Relaxed structures: ScRh3B2

One point defect at a time was put into ScRh3B2: B vacancy; Sc vacancy. The perfect cell has 36 atoms. Its lattice was held, and the atoms relaxed.

ScRh3B2 (P6/mmm), relaxed in PBEsol (Quantum ESPRESSO):
{"group": "P6/mmm", "cell": {"a": 5.312, "c": 3.04}, "sites": [["B", "2c", "1/3", "2/3", 0], ["Rh", "3g", 0, 0.5, 0.5], ["Sc", "1a", 0, 0, 0]]}

A neutral B vacancy in ScRh3B2 (P6/mmm), 36-atom cell, relaxed in r2SCAN (VASP):
{"group": "R32", "cell": {"a": 9.265, "c": 18.281}, "sites": [["B", "3a", 0, 0, 0], ["B", "6c", 0, 0, 0.1642], ["B", "6c", 0, 0, 0.3291], ["B", "9d", 0, 0.341, 0], ["B", "9e", 0, 0.3117, 0.5], ["Rh", "18f", 0.0008, 0.1675, 0.7546], ["Rh", "18f", 0.0015, 0.1687, 0.083], ["Rh", "18f", 0.0021, 0.1674, 0.411], ["Sc", "9d", 0, 0.6737, 0], ["Sc", "9e", 0, 0.6805, 0.5]]}

A neutral B vacancy in ScRh3B2 (P6/mmm), 36-atom cell, relaxed in PBEsol (Quantum ESPRESSO):
{"group": "R32", "cell": {"a": 9.201, "c": 18.243}, "sites": [["B", "3a", 0, 0, 0], ["B", "6c", 0, 0, 0.1642], ["B", "6c", 0, 0, 0.3297], ["B", "9d", 0, 0.3416, 0], ["B", "9e", 0, 0.3146, 0.5], ["Rh", "18f", 0.0008, 0.1673, 0.7541], ["Rh", "18f", 0.0013, 0.1686, 0.0829], ["Rh", "18f", 0.0021, 0.1671, 0.4122], ["Sc", "9d", 0, 0.6724, 0], ["Sc", "9e", 0, 0.6788, 0.5]]}

A neutral Sc vacancy in ScRh3B2 (P6/mmm), 36-atom cell, relaxed in r2SCAN (VASP):
{"group": "R-3m", "cell": {"a": 9.265, "c": 18.281}, "sites": [["B", "18f", 0, 0.3347, 0], ["B", "18g", 0, 0.3334, 0.5], ["Rh", "18h", 0.001, 0.5005, 0.0852], ["Rh", "18h", 0.0042, 0.5021, 0.2529], ["Rh", "18h", 0.0055, 0.5027, 0.4172], ["Sc", "3b", 0, 0, 0.5], ["Sc", "6c", 0, 0, 0.1504], ["Sc", "6c", 0, 0, 0.3284]]}

A neutral Sc vacancy in ScRh3B2 (P6/mmm), 36-atom cell, relaxed in PBEsol (Quantum ESPRESSO):
{"group": "R-3m", "cell": {"a": 9.201, "c": 18.243}, "sites": [["B", "18f", 0, 0.3344, 0], ["B", "18g", 0, 0.3334, 0.5], ["Rh", "18h", 0.001, 0.5005, 0.0847], ["Rh", "18h", 0.0042, 0.5021, 0.2523], ["Rh", "18h", 0.0055, 0.5027, 0.417], ["Sc", "3b", 0, 0, 0.5], ["Sc", "6c", 0, 0, 0.1512], ["Sc", "6c", 0, 0, 0.3286]]}
